Relaxed point defects in MgBeTe2 (I-42d)

Each is one defect in a periodic cell, named by the atoms that it adds and removes. Nearby atoms may have rearranged, and its site needn't be the most stable one. Unless it was free, the lattice is the bulk crystal's, which may come from another functional.

Fe in place of one Mg atom (Be12FeMg11Te24, atomic moments summing to 3.6 μB), loosely relaxed in r2SCAN+rVV10:
48
Lattice="3.0645 -9.1936 -5.8421 3.0645 9.1936 -5.8421 9.1936 -3.0645 5.8421" pbc="T T T"
Mg 6.129 -3.039 -8.798
Be 9.178 -0.021 -8.78
Te 4.609 -4.843 -7.321
Te 7.651 -1.27 -7.298
Te 4.597 1.272 -7.31
Be 6.123 -6.138 -5.869
Mg 9.17 -3.082 -5.84
Be 6.116 0.002 -5.844
Be 12.251 0.006 -5.835
Mg 3.066 3.063 -5.846
Be 6.124 6.129 -5.827
Te 4.827 -7.708 -4.454
Te 13.562 -4.549 -4.451
Te 7.365 -4.612 -4.373
Te 4.841 -1.521 -4.374
Te 10.973 -1.529 -4.392
Te 7.395 1.536 -4.39
Te 4.862 4.592 -4.379
Mg 3.061 -6.149 -2.96
Mg 9.193 -6.125 -2.934
Be 6.108 -3.062 -2.923
Be 12.271 -3.047 -2.949
Mg 3.043 -0.001 -2.894
Mg 9.181 0 -2.928
Be 6.13 3.058 -2.926
Be 12.241 3.086 -2.911
Mg 9.223 6.124 -2.886
Te 7.659 -7.928 -1.489
Te 4.567 -4.333 -1.481
Te 10.74 -4.328 -1.49
Te 7.657 -1.801 -1.465
Te 4.609 1.788 -1.458
Te 10.72 1.792 -1.469
Te 7.655 4.327 -1.458
Te 10.774 -10.483 -1.395
Te 1.485 -1.759 -1.392
Mg 6.122 -6.124 -0.019
Mg 12.257 -6.125 -0.01
Be 9.202 -3.064 -0.017
Mg 6.141 -0.001 0.012
Be 9.201 3.064 -0.011
Te 7.923 -4.591 1.442
Te 10.456 -7.638 1.467
Te 4.355 -1.546 1.479
Te 10.466 -1.538 1.456
Te 7.939 1.531 1.475
Be 9.213 -0.011 2.93
Fe 9.189 -3.06 5.837

Fe in place of one Mg atom (Be12FeMg11Te24, charge +2, atomic moments summing to 3.7 μB), loosely relaxed in r2SCAN+rVV10:
48
Lattice="3.0645 -9.1936 -5.8421 3.0645 9.1936 -5.8421 9.1936 -3.0645 5.8421" pbc="T T T"
Mg 6.16 -3.045 -8.769
Mg 6.092 3.066 -8.789
Be 9.183 -0.067 -8.735
Te 4.611 -4.841 -7.327
Te 7.645 -1.268 -7.27
Te 4.615 1.272 -7.303
Be 6.111 -6.132 -5.874
Mg 9.145 -3.108 -5.814
Be 6.109 0.005 -5.801
Be 12.224 0.012 -5.793
Mg 3.073 3.072 -5.846
Be 6.137 6.126 -5.768
Te 4.793 -7.757 -4.466
Te 13.605 -4.504 -4.47
Te 7.325 -4.637 -4.357
Te 4.834 -1.533 -4.373
Te 10.976 -1.546 -4.408
Te 7.39 1.547 -4.389
Te 4.869 4.585 -4.376
Mg 9.199 -6.131 -2.943
Be 6.092 -3.06 -2.901
Be 12.266 -2.995 -2.907
Mg 3.06 0.029 -2.91
Mg 9.175 -0.006 -2.934
Be 6.137 3.059 -2.896
Be 12.197 3.088 -2.921
Mg 9.213 6.092 -2.909
Te 7.672 -7.95 -1.505
Te 4.536 -4.314 -1.486
Te 10.745 -4.321 -1.523
Te 7.663 -1.812 -1.482
Te 4.604 1.797 -1.454
Te 10.721 1.787 -1.487
Te 10.805 -10.505 -1.412
Te 1.462 -1.738 -1.399
Te 7.665 4.327 -1.447
Mg 6.108 -6.133 -0.034
Mg 12.251 -6.11 -0.018
Be 9.205 -3.062 -0.021
Mg 6.166 0.009 0.002
Be 9.219 3.057 -0.022
Te 7.923 -4.599 1.403
Te 10.471 -1.535 1.428
Te 10.445 -7.622 1.451
Te 4.366 -1.531 1.471
Te 7.978 1.536 1.466
Be 9.253 -0.003 2.917
Fe 9.191 -3.058 5.814

Fe in place of one Mg atom (Be12FeMg11Te24, charge +4, atomic moments summing to 3.7 μB), loosely relaxed in r2SCAN+rVV10:
48
Lattice="3.0645 -9.1936 -5.8421 3.0645 9.1936 -5.8421 9.1936 -3.0645 5.8421" pbc="T T T"
Mg 6.168 -3.049 -8.78
Be 9.21 -0.102 -8.715
Te 4.606 -4.834 -7.333
Te 7.622 -1.259 -7.282
Te 4.605 1.27 -7.321
Be 6.115 -6.122 -5.876
Mg 9.14 -3.101 -5.817
Be 6.118 0.01 -5.785
Be 12.221 0.039 -5.792
Mg 3.075 3.065 -5.845
Be 6.159 6.111 -5.755
Te 4.778 -7.768 -4.492
Te 13.604 -4.501 -4.49
Te 7.302 -4.626 -4.371
Te 4.819 -1.519 -4.374
Te 10.971 -1.527 -4.43
Te 7.368 1.562 -4.387
Te 4.873 4.571 -4.377
Mg 3.03 -6.128 -2.96
Mg 9.193 -6.14 -2.971
Be 6.097 -3.07 -2.889
Be 12.263 -2.977 -2.926
Mg 3.063 0.035 -2.882
Mg 9.174 -0.008 -2.941
Be 6.144 3.052 -2.863
Be 12.195 3.089 -2.896
Mg 9.23 6.075 -2.893
Te 10.731 -4.314 -1.566
Te 7.662 -7.938 -1.518
Te 4.53 -4.315 -1.498
Te 7.657 -1.817 -1.495
Te 10.71 1.788 -1.495
Te 10.812 -10.508 -1.39
Te 1.452 -1.742 -1.367
Te 4.601 1.801 -1.434
Te 7.664 4.324 -1.432
Mg 6.112 -6.134 -0.032
Mg 12.249 -6.097 -0.027
Be 9.234 -3.063 -0.015
Mg 6.169 -0.006 0.018
Be 9.229 3.047 -0.017
Te 7.938 -4.594 1.39
Te 10.471 -1.544 1.435
Te 10.434 -7.595 1.45
Te 4.369 -1.548 1.484
Te 7.988 1.523 1.465
Be 9.284 -0.008 2.923
Fe 9.186 -3.059 5.817

Fe in place of one Mg atom (Be12FeMg11Te24, charge -2, atomic moments summing to 2.6 μB), loosely relaxed in r2SCAN+rVV10:
48
Lattice="3.0645 -9.1936 -5.8421 3.0645 9.1936 -5.8421 9.1936 -3.0645 5.8421" pbc="T T T"
Mg 6.082 -3.006 -8.81
Te 4.617 -4.859 -7.315
Te 7.654 -1.265 -7.297
Te 4.595 1.27 -7.304
Mg 3.081 -3.073 -5.855
Be 6.085 6.152 -5.859
Fe 3.065 -9.188 -5.837
Be 6.107 -6.174 -5.841
Mg 9.175 -3.07 -5.839
Be 6.123 0.002 -5.848
Te 4.815 -7.737 -4.451
Te 13.573 -4.516 -4.458
Te 7.374 -4.61 -4.366
Te 4.847 -1.517 -4.369
Te 10.983 -1.529 -4.379
Te 7.398 1.545 -4.389
Te 4.833 4.604 -4.375
Be 6.104 -9.178 -2.954
Mg 3.092 -6.184 -2.984
Be 12.287 -3.093 -2.952
Mg 9.191 -6.13 -2.927
Be 6.108 -3.062 -2.923
Mg 3.015 -0.023 -2.886
Mg 9.187 0.005 -2.936
Be 6.116 3.072 -2.93
Te 7.676 -7.942 -1.468
Te 4.561 -4.328 -1.474
Te 10.736 -4.34 -1.464
Te 7.652 -1.792 -1.457
Te 4.605 1.785 -1.459
Te 10.72 1.799 -1.468
Te 7.652 4.34 -1.465
Te 10.81 -10.509 -1.403
Te 1.458 -1.739 -1.398
Be 9.238 -9.221 -0.022
Mg 6.124 -6.126 -0.046
Be 9.19 -3.073 -0.01
Mg 6.134 0.007 0.026
Mg 12.25 -0.005 -0.011
Be 9.217 3.107 0.004
Te 7.919 -4.606 1.442
Te 10.478 -7.658 1.468
Te 4.341 -1.546 1.474
Te 10.457 -1.536 1.458
Te 7.937 1.553 1.473
Be 9.213 -6.101 2.935
Mg 6.181 -3.042 2.949
Be 9.177 -0.02 2.938

Fe in place of one Mg atom (Be12FeMg11Te24, charge -1, atomic moments summing to 2.8 μB), loosely relaxed in r2SCAN+rVV10:
48
Lattice="3.0645 -9.1936 -5.8421 3.0645 9.1936 -5.8421 9.1936 -3.0645 5.8421" pbc="T T T"
Mg 6.096 -3.018 -8.816
Te 4.613 -4.849 -7.317
Te 7.653 -1.267 -7.308
Te 4.595 1.274 -7.314
Be 6.118 0.001 -5.853
Be 6.103 -6.163 -5.839
Mg 3.066 -3.073 -5.847
Mg 9.176 -3.07 -5.844
Te 4.817 -7.738 -4.46
Te 13.571 -4.521 -4.453
Te 7.376 -4.607 -4.376
Te 4.84 -1.516 -4.374
Te 10.983 -1.529 -4.392
Te 7.399 1.538 -4.391
Te 4.854 4.599 -4.379
Be 6.114 -9.184 -2.956
Mg 3.087 -6.177 -2.992
Be 12.275 -3.081 -2.956
Mg 9.192 -6.129 -2.926
Be 6.108 -3.064 -2.926
Mg 3.013 -0.024 -2.869
Mg 9.196 0.003 -2.927
Be 6.126 3.066 -2.926
Te 7.666 -7.932 -1.477
Te 4.563 -4.334 -1.487
Te 10.73 -4.334 -1.472
Te 7.655 -1.795 -1.463
Te 4.604 1.79 -1.461
Te 10.721 1.798 -1.462
Te 7.658 4.332 -1.46
Te 10.8 -10.502 -1.395
Te 1.46 -1.75 -1.393
Be 9.222 -9.211 -0.024
Mg 6.128 -6.117 -0.029
Be 9.196 -3.067 -0.003
Be 3.034 -3.047 -0.018
Mg 6.13 0.002 0.021
Mg 12.258 -0.002 -0.004
Be 9.216 3.094 0.016
Te 10.462 -7.654 1.465
Te 7.921 -4.597 1.452
Te 4.348 -1.551 1.471
Te 10.463 -1.532 1.461
Te 7.934 1.542 1.468
Be 9.212 -6.108 2.942
Be 9.179 -0.014 2.945
Mg 6.175 -3.039 2.971
Fe 9.192 -3.063 5.838

Fe in place of one Mg atom (Be12FeMg11Te24, charge +1, atomic moments summing to 4.3 μB), loosely relaxed in r2SCAN+rVV10:
48
Lattice="3.0645 -9.1936 -5.8421 3.0645 9.1936 -5.8421 9.1936 -3.0645 5.8421" pbc="T T T"
Mg 6.159 -3.045 -8.773
Be 9.183 -0.064 -8.752
Mg 6.093 3.063 -8.784
Te 4.603 -4.836 -7.323
Te 7.65 -1.273 -7.27
Te 4.604 1.275 -7.298
Be 6.119 -6.128 -5.894
Mg 9.153 -3.101 -5.817
Be 6.112 0.005 -5.824
Be 12.231 0.005 -5.808
Mg 3.072 3.067 -5.843
Be 6.136 6.126 -5.791
Te 4.793 -7.745 -4.461
Te 13.597 -4.511 -4.459
Te 7.333 -4.636 -4.359
Te 4.834 -1.525 -4.368
Te 10.969 -1.534 -4.393
Te 7.393 1.538 -4.384
Te 4.863 4.595 -4.372
Mg 9.197 -6.127 -2.939
Be 6.098 -3.06 -2.92
Be 12.267 -3.006 -2.927
Mg 3.062 0.026 -2.912
Mg 9.173 -0.002 -2.928
Be 6.138 3.058 -2.919
Be 12.204 3.083 -2.935
Mg 9.21 6.091 -2.906
Te 7.665 -7.945 -1.497
Te 4.55 -4.32 -1.48
Te 10.749 -4.327 -1.508
Te 7.655 -1.805 -1.473
Te 4.61 1.795 -1.452
Te 10.729 1.786 -1.474
Te 10.8 -10.504 -1.401
Te 1.462 -1.737 -1.393
Te 7.656 4.329 -1.442
Mg 6.111 -6.132 -0.023
Mg 12.253 -6.112 -0.013
Be 9.205 -3.063 -0.036
Mg 6.162 0.008 0.002
Be 9.217 3.055 -0.038
Te 7.921 -4.591 1.417
Te 10.47 -1.544 1.439
Te 10.449 -7.629 1.461
Te 4.366 -1.537 1.477
Te 7.967 1.543 1.475
Be 9.251 -0.006 2.903
Fe 9.19 -3.059 5.823

Fe in place of one Mg atom (Be12FeMg11Te24, charge +3, atomic moments summing to 4.3 μB), loosely relaxed in r2SCAN+rVV10:
48
Lattice="3.0645 -9.1936 -5.8421 3.0645 9.1936 -5.8421 9.1936 -3.0645 5.8421" pbc="T T T"
Mg 6.154 -3.05 -8.765
Be 9.186 -0.073 -8.728
Te 4.61 -4.848 -7.328
Te 7.642 -1.266 -7.276
Te 4.614 1.273 -7.313
Be 6.101 -6.136 -5.866
Mg 9.152 -3.102 -5.812
Be 6.124 0.002 -5.784
Be 12.234 0.01 -5.794
Mg 3.073 3.07 -5.847
Be 6.139 6.123 -5.771
Te 4.803 -7.768 -4.466
Te 13.598 -4.511 -4.463
Te 7.317 -4.627 -4.375
Te 4.829 -1.524 -4.383
Te 10.985 -1.54 -4.409
Te 7.376 1.567 -4.391
Te 4.869 4.584 -4.384
Mg 3.039 -6.134 -2.959
Mg 9.188 -6.144 -2.958
Be 6.099 -3.075 -2.89
Be 12.273 -3.012 -2.909
Mg 3.059 0.033 -2.898
Mg 9.186 -0.004 -2.94
Be 6.133 3.068 -2.869
Be 12.201 3.088 -2.907
Mg 9.217 6.094 -2.902
Te 7.673 -7.954 -1.508
Te 4.533 -4.311 -1.498
Te 10.726 -4.318 -1.544
Te 7.659 -1.806 -1.497
Te 4.6 1.806 -1.451
Te 10.711 1.803 -1.493
Te 10.813 -10.507 -1.404
Te 1.457 -1.736 -1.399
Te 7.674 4.327 -1.443
Mg 6.113 -6.137 -0.045
Mg 12.253 -6.111 -0.027
Be 9.221 -3.066 -0.007
Mg 6.157 0.009 0.014
Be 9.219 3.058 -0.003
Te 10.439 -7.603 1.447
Te 7.923 -4.595 1.387
Te 10.466 -1.529 1.424
Te 4.365 -1.538 1.469
Te 7.984 1.526 1.464
Be 9.249 -0.007 2.93
Fe 9.188 -3.06 5.828

Fe in place of one Mg atom (Be12FeMg11Te24, charge +1, atomic moments summing to 4.4 μB), relaxed in HSE06:
48
Lattice="3.0645 -9.1936 -5.8421 3.0645 9.1936 -5.8421 9.1936 -3.0645 5.8421" pbc="T T T"
Mg 6.161 -3.045 -8.771
Be 9.182 -0.054 -8.755
Mg 6.091 3.062 -8.784
Te 4.601 -4.852 -7.321
Te 7.657 -1.262 -7.274
Te 4.603 1.267 -7.302
Be 6.116 -6.129 -5.888
Mg 9.164 -3.097 -5.815
Be 6.116 0.006 -5.832
Be 12.237 -0.002 -5.814
Mg 3.073 3.072 -5.844
Be 6.129 6.13 -5.8
Te 4.797 -7.748 -4.47
Te 13.588 -4.517 -4.469
Te 7.333 -4.634 -4.363
Te 4.854 -1.525 -4.371
Te 10.994 -1.534 -4.39
Te 7.381 1.54 -4.384
Te 4.877 4.599 -4.373
Mg 9.196 -6.128 -2.937
Be 6.098 -3.066 -2.919
Be 12.274 -3.015 -2.93
Mg 3.06 0.03 -2.915
Mg 9.175 -0.002 -2.929
Be 6.136 3.06 -2.918
Be 12.215 3.085 -2.933
Mg 9.204 6.094 -2.91
Te 7.668 -7.957 -1.493
Te 4.549 -4.315 -1.475
Te 10.747 -4.314 -1.506
Te 7.653 -1.817 -1.472
Te 10.73 1.807 -1.476
Te 10.807 -10.509 -1.393
Te 1.45 -1.731 -1.382
Te 4.604 1.809 -1.45
Te 7.66 4.318 -1.445
Fe 12.252 -12.252 -0.004
Mg 6.116 -6.136 -0.025
Mg 12.252 -6.113 -0.011
Be 9.201 -3.066 -0.035
Mg 6.157 0.007 0.004
Be 9.214 3.054 -0.038
Te 7.932 -4.594 1.427
Te 10.453 -1.539 1.44
Te 10.435 -7.639 1.459
Te 4.339 -1.535 1.474
Te 7.976 1.541 1.476
Be 9.244 -0.008 2.908

Fe in place of one Mg atom (Be12FeMg11Te24, atomic moments summing to 3.7 μB), relaxed in HSE06:
48
Lattice="3.0645 -9.1936 -5.8421 3.0645 9.1936 -5.8421 9.1936 -3.0645 5.8421" pbc="T T T"
Mg 6.126 -3.041 -8.793
Te 4.608 -4.861 -7.314
Te 7.658 -1.253 -7.307
Te 4.599 1.263 -7.318
Be 6.117 -6.142 -5.855
Be 6.119 0.002 -5.852
Mg 9.182 -3.071 -5.841
Mg 3.066 3.063 -5.847
Be 6.118 6.127 -5.84
Te 4.834 -7.709 -4.44
Te 7.367 -4.606 -4.383
Te 13.543 -4.551 -4.436
Te 4.863 -1.523 -4.378
Te 11.001 -1.525 -4.392
Te 7.384 1.536 -4.391
Te 4.872 4.595 -4.381
Mg 3.061 -6.143 -2.959
Be 6.122 -9.202 -2.937
Mg 9.191 -6.13 -2.931
Be 6.112 -3.069 -2.925
Be 12.264 -3.055 -2.941
Mg 3.045 0 -2.899
Mg 9.185 -0.002 -2.928
Be 6.13 3.061 -2.926
Mg 9.213 6.13 -2.895
Te 7.657 -7.936 -1.472
Te 4.575 -4.325 -1.473
Te 10.733 -4.322 -1.48
Te 7.654 -1.812 -1.465
Te 4.601 1.809 -1.458
Te 10.724 1.807 -1.467
Te 7.66 4.319 -1.459
Te 10.766 -10.479 -1.411
Te 1.494 -1.768 -1.408
Be 9.194 -9.192 -0.005
Mg 6.126 -6.123 -0.014
Mg 12.256 -6.129 -0.005
Be 9.196 -3.067 -0.014
Mg 6.133 -0.003 0.012
Be 9.204 3.069 -0.009
Te 10.438 -7.649 1.465
Te 7.936 -4.592 1.455
Te 4.324 -1.549 1.472
Te 10.446 -1.534 1.459
Te 7.952 1.533 1.466
Be 9.186 -6.112 2.931
Be 9.203 -0.007 2.932
Fe 9.189 -3.064 5.837

Fe in place of one Mg atom (Be12FeMg11Te24, charge -1, atomic moments summing to 2.8 μB), relaxed in HSE06:
48
Lattice="3.0645 -9.1936 -5.8421 3.0645 9.1936 -5.8421 9.1936 -3.0645 5.8421" pbc="T T T"
Mg 6.093 -3.02 -8.813
Te 4.612 -4.867 -7.311
Te 7.662 -1.254 -7.314
Te 4.593 1.261 -7.319
Be 6.124 0.002 -5.86
Be 6.107 -6.162 -5.831
Mg 3.064 -3.076 -5.844
Mg 9.186 -3.064 -5.845
Fe 15.318 -3.062 -5.84
Te 4.834 -7.727 -4.451
Te 7.375 -4.599 -4.381
Te 13.551 -4.535 -4.446
Te 4.861 -1.514 -4.377
Te 11.008 -1.526 -4.397
Te 7.386 1.54 -4.39
Te 4.87 4.604 -4.381
Be 6.117 -9.173 -2.958
Mg 3.09 -6.176 -2.991
Be 12.273 -3.089 -2.957
Mg 9.189 -6.133 -2.923
Be 6.111 -3.067 -2.925
Mg 3.009 -0.027 -2.868
Mg 9.201 0.004 -2.928
Be 6.124 3.07 -2.922
Te 7.66 -7.94 -1.467
Te 4.575 -4.334 -1.481
Te 10.728 -4.321 -1.466
Te 7.656 -1.804 -1.463
Te 4.597 1.801 -1.463
Te 10.722 1.82 -1.46
Te 7.664 4.332 -1.468
Te 10.792 -10.492 -1.404
Te 1.463 -1.763 -1.394
Be 9.225 -9.211 -0.039
Mg 6.133 -6.119 -0.024
Be 3.033 -3.053 -0.035
Be 9.191 -3.071 0
Mg 6.122 -0.002 0.024
Mg 12.257 0.001 -0.003
Be 9.207 3.096 0.017
Te 10.446 -7.668 1.463
Te 7.934 -4.6 1.465
Te 4.316 -1.558 1.468
Te 10.441 -1.529 1.464
Te 7.944 1.537 1.462
Be 9.225 -6.113 2.942
Be 9.17 -0.012 2.949
Mg 6.173 -3.029 2.965

Fe in place of one Mg atom (Be12FeMg11Te24, charge +2, atomic moments summing to 3.7 μB), relaxed in HSE06:
48
Lattice="3.0645 -9.1936 -5.8421 3.0645 9.1936 -5.8421 9.1936 -3.0645 5.8421" pbc="T T T"
Mg 6.161 -3.046 -8.77
Mg 6.09 3.066 -8.789
Be 9.182 -0.057 -8.739
Te 4.611 -4.856 -7.326
Te 7.65 -1.258 -7.279
Te 4.611 1.26 -7.307
Be 6.11 -6.132 -5.87
Mg 9.158 -3.101 -5.816
Be 6.113 0.003 -5.809
Be 12.23 0.008 -5.797
Mg 3.071 3.076 -5.847
Be 6.134 6.13 -5.776
Te 4.805 -7.752 -4.47
Te 13.588 -4.513 -4.473
Te 7.327 -4.63 -4.369
Te 4.853 -1.534 -4.38
Te 10.997 -1.544 -4.405
Te 7.374 1.548 -4.391
Te 4.884 4.588 -4.38
Mg 9.197 -6.133 -2.942
Be 6.096 -3.064 -2.903
Be 12.268 -3.006 -2.912
Mg 3.062 0.03 -2.913
Mg 9.176 -0.004 -2.934
Be 6.134 3.062 -2.894
Be 12.209 3.089 -2.916
Mg 9.209 6.091 -2.911
Te 7.674 -7.964 -1.502
Te 4.54 -4.303 -1.485
Te 10.739 -4.308 -1.52
Te 7.66 -1.822 -1.481
Te 4.6 1.811 -1.454
Te 10.72 1.81 -1.485
Te 10.803 -10.502 -1.405
Te 1.463 -1.741 -1.395
Te 7.668 4.311 -1.448
Mg 6.111 -6.135 -0.033
Mg 12.25 -6.111 -0.018
Be 9.201 -3.063 -0.015
Mg 6.157 0.008 0.005
Be 9.213 3.056 -0.016
Te 10.431 -7.625 1.449
Te 7.939 -4.603 1.41
Te 10.455 -1.532 1.431
Te 4.344 -1.53 1.471
Te 7.985 1.529 1.467
Be 9.246 -0.006 2.926
Fe 9.19 -3.058 5.828
